Relaxed structures from a DFT study of these cases:
- an O vacancy with added F near the interface of SiO2 on Si0.75Ge0.25(001) strained to Si
- an O vacancy near the interface of SiO2 on Si0.75Ge0.25(001) strained to Si

They can include metastable forms and reference structures, such as a clean host or a free molecule. Learned potentials proposed many of the starting structures, and made any amorphous part.

A periodic cell (FGe20H6O68Si113, net moment 1 μB), relaxed in r2SCAN:
208
Lattice="10.8886 0 0 0 10.8886 0 0.5327 0.1803 30.2467" pbc="T T T"
O 8.342 2.684 0.239
O 2.831 8.174 0.16
Si 4.42 4.073 0.643
Si 1.681 7.071 0.6
Si 3.954 9.296 0.628
Si 1.292 1.252 0.699
Si 7.462 7.351 0.747
Si 9.161 9.069 0.739
Si 7.269 1.535 0.753
Si 9.46 3.742 0.846
Si 2.828 5.383 1.844
Si 5.593 8.178 1.935
Si 2.839 0.022 1.96
Si 8.331 5.5 1.954
Si 0.11 8.175 1.96
Si 5.702 2.738 2.053
Si 8.307 10.821 2.083
Si 0.052 2.565 2.183
Si 4.219 1.389 3.317
Si 1.501 4.048 3.307
Si 4.209 6.756 3.25
Si 1.475 9.54 3.33
Si 7.007 4.136 3.388
Si 9.701 6.789 3.365
Si 6.856 9.535 3.395
Si 9.611 1.251 3.521
Si 2.871 8.159 4.637
Si 2.878 2.748 4.699
Ge 0.14 5.395 4.744
Ge 5.537 5.433 4.732
Si 8.298 8.175 4.697
Si 8.312 2.743 4.77
Ge 0.128 10.802 4.835
Ge 5.511 10.898 4.773
Ge 1.513 1.392 6.136
Si 4.184 4.075 6.143
Ge 1.527 6.83 6.109
Ge 6.937 6.837 6.131
Si 4.147 9.498 6.119
Ge 6.921 1.407 6.16
Si 9.656 4.055 6.164
Si 9.602 9.47 6.179
Si 11.008 2.727 7.54
Si 5.539 2.756 7.533
Si 2.858 5.449 7.521
Si 8.296 5.43 7.502
Si 10.995 8.148 7.515
Si 5.532 8.198 7.506
Si 2.838 10.873 7.511
Si 8.282 10.887 7.527
Si 4.168 1.387 8.852
Si 9.622 1.379 8.894
Si 1.497 4.08 8.875
Si 6.935 4.091 8.878
Si 4.184 6.846 8.884
Si 9.635 6.795 8.865
Si 1.464 9.519 8.863
Si 6.897 9.544 8.873
Si 2.866 2.753 10.246
Si 8.274 8.174 10.194
Si 8.283 2.758 10.271
Ge 10.984 5.412 10.257
Ge 5.558 5.463 10.253
Si 2.825 8.209 10.258
Ge 5.504 10.919 10.25
Ge 10.982 10.871 10.263
Ge 1.506 1.391 11.648
Si 4.194 4.111 11.65
Si 9.573 9.495 11.607
Ge 6.863 1.438 11.677
Si 9.628 4.082 11.69
Ge 1.475 6.814 11.663
Ge 6.949 6.851 11.672
Si 4.136 9.582 11.661
Si 8.207 10.845 12.947
Si 11.014 2.734 13.024
Si 2.883 5.455 13.044
Si 10.885 8.129 12.99
Si 5.524 8.252 12.975
Si 5.515 2.842 13.108
Si 8.302 5.459 13.078
Si 2.823 10.927 13.103
Si 9.572 1.315 14.224
Si 1.366 9.463 14.286
Si 1.524 4.08 14.38
Si 4.228 6.912 14.356
Si 6.867 9.549 14.381
Si 4.152 1.493 14.476
Si 6.943 4.172 14.49
Si 9.588 6.835 14.496
Si 10.839 10.776 15.569
Si 8.369 2.705 15.677
Si 2.763 8.208 15.666
Ge 5.605 0.149 15.762
Ge 11.067 5.452 15.774
Ge 5.718 5.764 15.84
Si 8.191 8.238 15.829
Si 2.995 2.999 15.915
O 0.998 0.931 16.278
Si 3.926 9.816 16.869
Si 10.06 3.674 16.974
Si 7.276 1.227 17.109
Si 4.155 4.623 17.078
Si 1.769 6.618 17.1
Si 9.356 9.786 17.089
Si 0.778 2.041 17.437
O 2.297 2.631 17.414
Ge 6.806 7.224 17.542
O 2.958 5.618 17.619
H 3.006 10.733 17.593
O 8.308 10.945 17.634
H 9.598 4.067 18.317
O 6.737 2.061 18.402
O 4.944 4.024 18.375
O 0.997 7.212 18.4
Si 5.13 8.702 18.424
O 9.934 9.016 18.42
O 11.203 1.242 18.765
Si 6.26 3.441 19.104
O 7.479 4.521 19.139
O 9.474 6.493 19.231
Si 10.559 7.711 19.165
F 4.023 7.81 19.201
Si 7.9 6.077 19.428
O 5.731 9.795 19.481
Si 10.94 1.281 20.357
O 5.83 3.105 20.609
O 11.032 8.174 20.64
O 9.35 1.244 20.716
O 0.702 2.654 20.879
O 7.618 6.317 21.022
Si 5.602 10.401 20.981
O 0.699 10.813 20.983
O 4.615 0.785 21.092
O 3.275 2.989 21.313
O 7.051 10.936 21.417
Si 4.728 2.348 21.511
O 1.641 5.02 21.641
Si 10.915 9.468 21.603
Si 4.819 7.605 21.664
Si 8.58 0.295 21.793
Si 1.789 3.394 21.811
O 3.235 7.25 21.837
O 9.333 9.752 21.83
O 5.033 9.21 21.922
Si 2.413 6.081 22.592
Si 7.171 6.108 22.574
O 5.704 6.779 22.766
O 5.28 2.538 23.024
O 7.112 4.534 22.979
O 0.729 9.169 23.011
O 8.671 0.985 23.244
O 1.458 2.883 23.306
O 3.5 5.181 23.387
O 8.161 6.915 23.565
O 1.421 6.739 23.679
Si 6.265 3.487 23.896
H 1.935 3.252 24.057
Si 0.805 8.126 24.235
Si 8.104 1.169 24.736
O 7.216 2.521 24.772
O 5.389 4.354 24.944
Si 3.954 5.079 24.923
O 10.255 7.793 24.851
Si 8.781 7.203 25.03
O 7.226 10.743 25.143
O 1.689 8.798 25.389
O 2.791 4.144 25.57
O 4.034 6.53 25.612
O 9.37 1.383 25.721
O 8.801 5.771 25.801
O 7.988 8.313 25.911
O 5.471 8.776 25.945
Si 6.916 9.503 26.15
O 0.791 2.637 26.385
H 3.028 10.699 26.359
Si 4.581 7.622 26.676
Si 2.289 9.486 26.72
Si 10.188 2.178 26.86
Si 2.058 3.517 26.862
O 9.394 3.546 27.234
Si 9.006 5.123 27.267
O 3.318 8.379 27.354
O 3.127 2.566 27.608
O 6.947 10.144 27.647
O 5.288 4.122 27.668
O 1.643 4.741 27.821
O 5.464 6.798 27.767
O 1.105 9.892 27.756
O 5.399 1.418 27.965
O 10.195 5.978 27.988
O 10.373 1.131 28.088
O 7.628 5.277 28.087
Si 4.585 2.781 28.265
Si 6.046 5.401 28.344
Si 6.178 0.202 28.712
Si 0.615 5.49 28.812
Si 11.055 10.717 28.784
O 9.943 9.709 29.407
O 1.416 6.706 29.511
O 5.12 10.175 29.532
H 7.706 7.306 29.558
O 7.246 0.908 29.693
O 4.444 3.071 29.854
O 10.976 4.415 29.887
O 5.777 5.333 29.948
H 2.336 2.408 29.981
O 1.007 0.306 30.076

A periodic cell (FGe20H6O68Si113, charge -1), relaxed in r2SCAN:
208
Lattice="10.8886 0 0 0 10.8886 0 0.5327 0.1803 30.2467" pbc="T T T"
O 2.822 8.199 0.143
O 8.331 2.71 0.229
Si 4.416 4.11 0.645
Si 1.668 7.102 0.592
Si 3.943 9.32 0.621
Si 1.292 1.269 0.704
Si 7.258 1.563 0.749
Si 7.459 7.375 0.743
Si 9.152 9.096 0.74
Si 9.448 3.772 0.83
Si 2.819 5.413 1.836
Si 5.588 8.201 1.925
Si 2.839 0.042 1.962
Si 5.697 2.767 2.049
Si 8.327 5.523 1.951
Si 0.105 8.203 1.957
Si 8.299 10.849 2.079
Si 0.048 2.595 2.165
Si 4.208 6.778 3.245
Si 4.22 1.41 3.31
Si 1.501 4.069 3.298
Si 1.477 9.558 3.33
Si 7.009 4.155 3.386
Si 9.704 6.807 3.358
Si 6.855 9.554 3.387
Si 9.613 1.275 3.51
Si 2.874 8.176 4.637
Si 2.878 2.766 4.69
Ge 0.142 5.412 4.737
Ge 5.538 5.452 4.728
Si 8.3 8.191 4.687
Ge 5.511 0.028 4.762
Si 8.313 2.759 4.767
Ge 0.13 10.823 4.827
Ge 1.521 1.406 6.13
Si 4.188 4.086 6.135
Ge 1.532 6.839 6.106
Ge 6.948 6.85 6.123
Si 4.158 9.514 6.114
Ge 6.922 1.415 6.153
Si 9.663 4.068 6.158
Si 9.61 9.481 6.168
Si 11.014 2.737 7.534
Si 5.541 2.764 7.527
Si 8.305 5.44 7.498
Si 2.865 5.455 7.515
Si 5.55 8.214 7.496
Si 11 8.156 7.51
Si 2.849 10.886 7.506
Si 8.287 10.892 7.513
Si 1.476 9.527 8.85
Si 4.18 1.393 8.855
Si 9.62 1.385 8.875
Si 1.508 4.082 8.872
Si 6.941 4.097 8.867
Si 9.648 6.798 8.867
Si 4.202 6.856 8.862
Si 6.925 9.543 8.874
Ge 5.569 5.476 10.237
Si 2.85 8.216 10.235
Si 8.296 8.168 10.212
Ge 5.536 10.925 10.24
Ge 10.976 10.873 10.235
Si 2.869 2.755 10.252
Si 8.289 2.761 10.259
Ge 10.998 5.412 10.258
Ge 1.484 1.383 11.631
Si 4.21 4.126 11.636
Ge 1.512 6.818 11.64
Si 9.612 9.493 11.615
Si 4.173 9.576 11.637
Ge 6.887 1.44 11.68
Si 9.635 4.074 11.684
Ge 6.965 6.833 11.684
Si 8.241 10.844 12.944
Si 10.995 2.715 13.03
Si 2.902 5.465 13.042
Si 10.962 8.136 12.99
Si 5.543 8.241 12.978
Si 2.837 10.919 13.039
Si 5.533 2.866 13.088
Si 8.32 5.431 13.095
Si 9.571 1.301 14.269
Si 1.49 9.437 14.296
Si 4.101 1.52 14.374
Si 1.511 4.088 14.351
Si 4.255 6.903 14.38
Si 6.894 9.547 14.363
Si 6.981 4.12 14.524
Si 9.647 6.832 14.459
Si 10.934 10.739 15.519
Ge 5.542 0.181 15.636
Si 8.252 2.543 15.777
Ge 11.062 5.421 15.788
Ge 5.765 5.769 15.842
Si 2.856 8.201 15.767
Si 8.263 8.226 15.777
Si 2.971 3 15.864
O 1.025 0.891 16.318
Si 9.995 3.618 16.924
Si 4.194 4.58 17.027
Si 9.5 9.735 17.028
Si 4.052 9.786 16.996
Si 1.812 6.555 17.114
Si 7.21 0.867 17.283
Si 0.757 2.044 17.423
O 2.266 2.672 17.369
Ge 6.85 7.318 17.489
O 8.7 0.171 17.591
O 3.021 5.573 17.633
H 3.107 10.755 17.617
Si 6.059 9.578 18.141
O 4.971 3.854 18.264
H 9.616 4.032 18.29
O 10.041 8.914 18.352
O 6.789 1.91 18.51
O 1.068 7.089 18.467
O 0.335 1.31 18.809
Si 6.273 3.34 19.064
O 7.439 4.488 19.096
Si 10.589 7.608 19.139
O 9.488 6.407 19.189
Si 7.889 6.05 19.338
O 6.003 9.718 19.779
F 4.834 7.313 20.087
Si 10.86 1.231 20.369
O 5.769 3.105 20.581
O 10.977 8.086 20.642
O 9.261 1.142 20.736
O 7.612 6.324 20.943
O 0.624 10.738 20.94
O 0.578 2.564 21.034
O 4.614 0.761 21.129
Si 5.613 10.383 21.169
O 3.196 2.935 21.265
Si 4.674 2.344 21.479
Si 4.577 7.631 21.615
Si 10.868 9.394 21.578
O 1.543 4.935 21.709
O 6.98 10.927 21.842
Si 8.572 0.234 21.904
Si 1.735 3.309 21.86
O 3.031 7.241 21.861
O 9.289 9.67 21.863
O 4.868 9.178 21.981
Si 7.061 6.103 22.446
O 5.554 6.696 22.488
Si 2.289 6.029 22.632
O 7.046 4.536 22.886
O 5.184 2.579 23.005
O 0.739 9.114 22.97
O 8.857 0.935 23.333
O 1.537 2.799 23.381
O 3.446 5.192 23.396
O 7.901 6.937 23.558
O 1.301 6.662 23.74
Si 6.228 3.498 23.831
H 2.052 3.199 24.088
Si 0.695 8.088 24.206
Si 8.121 1.183 24.742
O 7.214 2.521 24.657
O 10.083 7.825 24.686
O 5.393 4.38 24.91
Si 3.951 5.097 24.915
Si 8.638 7.213 24.967
O 7.212 10.771 25.14
O 1.51 8.726 25.428
O 2.807 4.162 25.593
O 4.041 6.56 25.581
O 9.306 1.428 25.813
O 8.755 5.794 25.758
O 7.904 8.313 25.913
O 5.412 8.839 25.95
Si 6.872 9.539 26.146
H 2.926 10.662 26.213
O 0.762 2.687 26.408
Si 4.537 7.66 26.663
Si 2.197 9.478 26.677
Si 10.163 2.236 26.906
Si 2.04 3.556 26.874
Si 8.977 5.186 27.241
O 9.37 3.611 27.254
O 3.249 8.396 27.315
O 3.1 2.602 27.63
O 6.923 10.179 27.642
O 5.265 4.162 27.66
O 1.074 9.952 27.747
O 1.627 4.798 27.811
O 5.409 6.843 27.769
O 10.176 6.042 27.948
O 5.381 1.457 27.958
O 10.371 1.203 28.142
O 7.596 5.354 28.056
Si 4.567 2.819 28.266
Si 6.016 5.449 28.334
Si 6.158 0.239 28.709
Si 0.584 5.544 28.792
Si 11.039 10.761 28.8
O 9.925 9.746 29.406
O 1.386 6.752 29.502
O 5.1 10.209 29.523
H 7.711 7.331 29.552
O 7.229 0.941 29.686
O 4.439 3.107 29.855
O 10.935 4.46 29.853
O 5.767 5.369 29.938
H 2.335 2.41 29.97
O 1.008 0.31 30.093

A periodic cell (FGe20H6O68Si113, net moment 1 μB), relaxed in r2SCAN:
208
Lattice="10.8886 0 0 0 10.8886 0 0.5327 0.1803 30.2467" pbc="T T T"
O 8.33 2.693 0.246
O 2.821 8.181 0.157
Si 4.412 4.092 0.645
Si 1.668 7.08 0.597
Si 3.941 9.305 0.628
Si 1.282 1.258 0.701
Si 9.148 9.081 0.746
Si 7.255 1.547 0.761
Si 9.447 3.757 0.841
Si 7.456 7.359 0.755
Si 2.82 5.397 1.847
Si 5.586 8.188 1.937
Si 2.829 0.026 1.966
Si 8.325 5.507 1.963
Si 0.102 8.183 1.962
Si 5.689 2.748 2.056
Si 8.297 10.832 2.091
Si 0.049 2.582 2.177
Si 4.215 1.389 3.322
Si 1.502 4.053 3.311
Si 4.207 6.763 3.255
Si 1.472 9.54 3.337
Si 7.003 4.137 3.394
Si 9.702 6.791 3.371
Si 6.854 9.538 3.401
Si 9.613 1.26 3.519
Si 2.872 8.161 4.646
Si 2.878 2.749 4.704
Ge 5.537 5.436 4.737
Si 8.299 8.176 4.702
Si 8.313 2.744 4.775
Ge 0.142 5.396 4.752
Ge 0.127 10.806 4.837
Ge 5.51 10.898 4.782
Ge 1.519 1.387 6.142
Si 4.19 4.071 6.148
Ge 1.535 6.825 6.119
Ge 6.944 6.832 6.137
Si 4.153 9.492 6.131
Ge 6.928 1.401 6.168
Si 9.663 4.051 6.172
Si 9.608 9.467 6.184
Si 11.016 2.719 7.548
Si 5.547 2.751 7.54
Si 2.868 5.441 7.531
Si 8.303 5.424 7.511
Si 11.003 8.145 7.522
Si 5.543 8.188 7.517
Si 2.844 10.867 7.522
Si 8.291 10.88 7.536
Si 4.182 1.378 8.861
Si 9.635 1.366 8.905
Si 1.511 4.066 8.884
Si 6.947 4.081 8.888
Si 4.201 6.829 8.897
Si 9.648 6.787 8.873
Si 1.475 9.51 8.876
Si 6.912 9.532 8.883
Si 8.291 8.161 10.208
Si 2.88 2.738 10.259
Si 8.297 2.745 10.28
Ge 5.571 5.44 10.276
Ge 11 5.401 10.262
Si 2.847 8.198 10.264
Ge 5.521 10.909 10.259
Ge 10.993 10.857 10.282
Si 9.59 9.476 11.63
Ge 1.527 1.373 11.666
Ge 6.885 1.419 11.689
Si 4.214 4.075 11.678
Si 9.65 4.064 11.694
Ge 1.506 6.794 11.662
Ge 6.97 6.834 11.685
Si 4.158 9.568 11.671
Si 11.034 2.719 13.036
Si 10.926 8.107 12.993
Si 5.549 8.24 12.986
Si 8.22 10.829 12.971
Si 5.534 2.795 13.142
Si 2.906 5.436 13.055
Si 8.328 5.436 13.085
Si 2.851 10.908 13.121
Si 9.597 1.296 14.24
Si 1.403 9.438 14.299
Si 1.549 4.06 14.393
Si 4.257 6.894 14.361
Si 6.877 9.535 14.411
Si 4.178 1.437 14.532
Si 6.969 4.144 14.494
Si 9.638 6.806 14.487
Si 10.885 10.76 15.576
Si 8.376 2.667 15.694
Si 2.789 8.171 15.684
Ge 11.087 5.418 15.797
Ge 5.759 5.75 15.83
Si 8.266 8.23 15.793
Si 3.022 2.981 15.928
Ge 5.585 10.949 15.867
O 1.062 0.902 16.279
Si 10.079 3.63 16.978
Si 3.938 9.67 17.03
Si 7.295 1.182 17.139
Si 4.197 4.612 17.07
Si 1.8 6.583 17.11
Si 9.407 9.769 17.09
Si 0.811 2.012 17.434
O 2.32 2.626 17.43
Ge 6.923 7.197 17.482
O 3.011 5.61 17.632
O 8.352 10.915 17.644
H 3.016 10.592 17.749
O 5.007 3.989 18.338
H 9.653 4.012 18.336
O 6.794 2.027 18.443
O 1.068 7.207 18.421
O 9.981 8.985 18.414
Si 5.293 8.59 18.522
O 11.215 1.208 18.754
Si 6.32 3.435 19.091
O 7.546 4.504 19.106
O 9.551 6.458 19.23
Si 10.616 7.692 19.17
Si 7.968 6.06 19.384
F 4.587 7.533 19.504
O 5.887 9.785 19.474
Si 10.952 1.273 20.346
O 5.872 3.169 20.604
O 11.063 8.17 20.649
O 9.367 1.239 20.725
O 0.712 2.656 20.839
O 4.666 0.845 20.937
Si 5.642 10.446 20.933
O 7.634 6.342 20.958
O 0.721 10.815 20.985
O 3.285 3.026 21.233
Si 4.738 2.385 21.44
O 7.062 10.958 21.477
O 1.621 5.031 21.596
Si 10.941 9.469 21.604
Si 8.606 0.293 21.812
Si 1.802 3.407 21.758
O 9.357 9.747 21.827
O 3.095 7.348 21.862
O 4.963 9.325 21.863
Si 7.061 6.158 22.469
O 5.596 6.817 22.469
Si 2.319 6.112 22.576
Si 4.456 7.966 22.564
O 6.998 4.591 22.909
O 5.237 2.537 22.976
O 0.765 9.176 23.012
O 8.717 0.965 23.27
O 1.5 2.882 23.254
O 3.445 5.263 23.384
O 7.948 6.965 23.56
O 1.278 6.688 23.671
Si 6.211 3.51 23.836
H 1.952 3.265 24.013
Si 0.714 8.104 24.215
Si 8.075 1.194 24.726
O 7.201 2.557 24.687
O 10.108 7.851 24.714
O 5.326 4.344 24.906
Si 3.904 5.094 24.915
Si 8.662 7.233 24.984
O 7.171 10.781 25.136
O 1.554 8.691 25.443
O 2.736 4.157 25.545
O 4.021 6.526 25.641
O 9.305 1.413 25.753
O 8.761 5.809 25.767
O 7.918 8.337 25.914
O 5.416 8.813 25.962
Si 6.864 9.543 26.151
H 2.929 10.656 26.239
O 0.753 2.647 26.39
Si 4.54 7.645 26.693
Si 2.21 9.464 26.699
Si 10.146 2.208 26.873
Si 2.021 3.533 26.851
O 9.365 3.591 27.223
Si 8.979 5.17 27.238
O 3.264 8.394 27.354
O 3.107 2.598 27.593
O 6.918 10.181 27.646
O 5.266 4.159 27.663
O 1.613 4.762 27.807
O 5.426 6.839 27.794
O 1.067 9.93 27.754
O 5.375 1.451 27.971
O 10.176 6.016 27.958
O 10.335 1.166 28.107
O 7.603 5.33 28.062
Si 4.561 2.816 28.259
Si 6.025 5.436 28.345
Si 6.152 0.232 28.718
Si 0.585 5.516 28.796
Si 11.02 10.746 28.791
O 9.916 9.729 29.414
O 1.396 6.719 29.507
O 5.098 10.197 29.534
H 7.708 7.31 29.566
O 7.224 0.927 29.7
O 4.418 3.106 29.849
O 10.936 4.439 29.866
H 2.335 2.4 29.974
O 5.778 5.347 29.952
O 0.979 0.321 30.084

A periodic cell (FGe20H6O68Si113, charge -1), relaxed in r2SCAN:
208
Lattice="10.8886 0 0 0 10.8886 0 0.5327 0.1803 30.2467" pbc="T T T"
O 2.825 8.192 0.15
O 8.332 2.709 0.249
Si 1.673 7.09 0.59
Si 3.946 9.317 0.619
Si 1.278 1.279 0.7
Si 4.414 4.09 0.65
Si 9.152 9.091 0.738
Si 7.26 1.562 0.767
Si 9.449 3.774 0.841
Si 7.457 7.373 0.753
Si 2.824 5.407 1.843
Si 5.587 8.202 1.935
Si 2.828 0.037 1.955
Si 8.323 5.521 1.962
Si 0.104 8.191 1.956
Si 5.689 2.752 2.064
Si 8.304 10.842 2.087
Si 0.053 2.603 2.178
Si 4.213 1.394 3.322
Si 1.506 4.069 3.313
Si 4.21 6.774 3.252
Si 1.473 9.55 3.33
Si 7.002 4.149 3.393
Si 9.704 6.802 3.368
Si 6.858 9.55 3.399
Si 9.617 1.272 3.515
Si 2.872 8.17 4.642
Si 2.878 2.758 4.704
Ge 5.537 5.447 4.738
Si 8.302 8.186 4.7
Si 8.314 2.753 4.773
Ge 0.143 5.409 4.752
Ge 0.13 10.816 4.833
Ge 5.511 10.906 4.781
Ge 1.52 1.396 6.141
Si 4.191 4.079 6.148
Ge 1.536 6.836 6.12
Ge 6.948 6.842 6.135
Si 4.154 9.499 6.128
Ge 6.929 1.411 6.167
Si 9.663 4.059 6.17
Si 9.611 9.477 6.182
Si 11.015 2.727 7.547
Si 5.546 2.759 7.541
Si 2.868 5.449 7.531
Si 8.304 5.432 7.51
Si 5.543 8.197 7.512
Si 11.003 8.154 7.523
Si 2.845 10.874 7.519
Si 8.292 10.888 7.536
Si 4.181 1.382 8.86
Si 9.636 1.375 8.906
Si 1.509 4.074 8.883
Si 6.947 4.09 8.888
Si 4.205 6.837 8.894
Si 9.648 6.793 8.873
Si 1.477 9.518 8.876
Si 6.91 9.538 8.882
Si 8.287 8.166 10.208
Si 2.877 2.743 10.258
Si 8.295 2.752 10.279
Ge 10.999 5.408 10.264
Ge 5.571 5.45 10.276
Si 2.85 8.205 10.262
Ge 5.518 10.912 10.259
Ge 10.994 10.864 10.282
Si 9.588 9.481 11.628
Ge 1.529 1.376 11.669
Ge 6.88 1.426 11.686
Si 4.213 4.08 11.672
Si 9.645 4.073 11.696
Ge 1.508 6.803 11.66
Ge 6.967 6.842 11.692
Si 4.158 9.571 11.677
Si 11.026 2.72 13.033
Si 2.908 5.443 13.046
Si 10.925 8.115 12.991
Si 5.547 8.245 12.999
Si 8.209 10.829 12.962
Si 5.527 2.797 13.141
Si 8.325 5.443 13.092
Si 2.852 10.912 13.129
Si 9.585 1.293 14.231
Si 1.409 9.434 14.304
Si 1.547 4.066 14.379
Si 4.253 6.886 14.366
Si 6.882 9.543 14.42
Si 4.189 1.431 14.543
Si 6.958 4.147 14.495
Si 9.629 6.829 14.49
Si 10.87 10.751 15.566
Si 8.361 2.663 15.685
Si 2.809 8.185 15.686
Ge 11.088 5.432 15.777
Ge 5.776 5.77 15.838
Si 8.228 8.21 15.815
Si 3.019 2.988 15.915
Ge 5.569 10.926 15.888
O 1.029 0.921 16.256
Si 10.062 3.652 16.953
Si 4.197 4.623 17.049
Si 7.279 1.176 17.139
Si 1.801 6.595 17.098
Si 4.005 9.59 17.085
Si 9.388 9.761 17.077
Si 0.79 2.032 17.409
O 2.302 2.636 17.409
Ge 6.78 7.29 17.527
O 3.005 5.612 17.623
H 3.02 10.564 17.647
O 8.363 10.931 17.637
O 4.993 3.977 18.317
H 9.631 4.047 18.306
O 6.808 2.047 18.442
O 1.038 7.183 18.411
O 9.989 9.003 18.407
O 11.2 1.236 18.737
Si 5.056 8.43 18.808
Si 6.32 3.457 19.072
O 7.53 4.538 19.094
O 9.508 6.49 19.249
Si 10.596 7.697 19.16
Si 7.906 6.117 19.349
O 5.853 9.856 19.395
Si 10.942 1.289 20.325
O 5.871 3.209 20.593
O 11.062 8.178 20.64
O 9.36 1.267 20.717
O 0.71 2.663 20.838
Si 5.637 10.498 20.841
O 4.648 0.89 20.906
O 7.553 6.381 20.941
O 0.707 10.829 20.959
O 3.284 3.073 21.224
Si 4.735 2.419 21.414
O 7.044 11.006 21.446
O 1.6 5.034 21.617
Si 10.925 9.485 21.577
O 3.127 7.297 21.724
Si 8.588 0.309 21.782
Si 1.797 3.412 21.755
O 4.959 9.381 21.792
O 9.337 9.761 21.79
Si 4.427 8.013 22.393
Si 2.342 6.129 22.538
Si 7.031 6.212 22.461
O 5.594 6.931 22.581
O 6.94 4.647 22.908
O 5.227 2.554 22.957
O 0.745 9.22 22.997
O 8.711 0.953 23.257
O 1.514 2.874 23.251
O 3.472 5.315 23.381
O 7.971 6.979 23.541
O 1.341 6.757 23.638
Si 6.193 3.528 23.819
F 3.899 8.437 23.832
H 1.96 3.273 24.005
Si 0.731 8.144 24.195
Si 8.069 1.21 24.705
O 7.208 2.58 24.65
O 10.135 7.825 24.687
O 5.302 4.317 24.918
Si 3.901 5.106 24.915
Si 8.679 7.247 24.963
O 7.163 10.806 25.146
O 2.707 4.177 25.52
O 1.507 8.744 25.458
O 9.299 1.437 25.736
O 4.044 6.492 25.71
O 8.752 5.828 25.763
O 7.959 8.373 25.893
O 5.455 8.809 26.025
Si 6.891 9.559 26.161
H 2.949 10.673 26.235
O 0.752 2.652 26.393
Si 4.55 7.649 26.721
Si 2.216 9.489 26.694
Si 2.021 3.546 26.837
Si 10.139 2.221 26.862
O 9.365 3.609 27.215
Si 8.98 5.189 27.231
O 3.259 8.407 27.344
O 3.123 2.621 27.57
O 5.287 4.172 27.674
O 6.96 10.208 27.654
O 1.616 4.767 27.806
O 1.096 9.971 27.771
O 10.184 6.031 27.947
O 5.42 6.858 27.852
O 5.381 1.461 27.969
O 10.318 1.176 28.096
O 7.612 5.354 28.066
Si 4.57 2.83 28.253
Si 6.035 5.449 28.364
Si 6.165 0.246 28.716
Si 0.589 5.527 28.789
Si 11.016 10.767 28.79
O 9.919 9.735 29.403
O 1.402 6.728 29.5
O 5.111 10.202 29.523
H 7.707 7.326 29.564
O 7.223 0.95 29.706
O 4.414 3.115 29.843
O 10.932 4.456 29.86
H 2.329 2.408 29.958
O 5.804 5.338 29.971
O 0.944 0.353 30.099
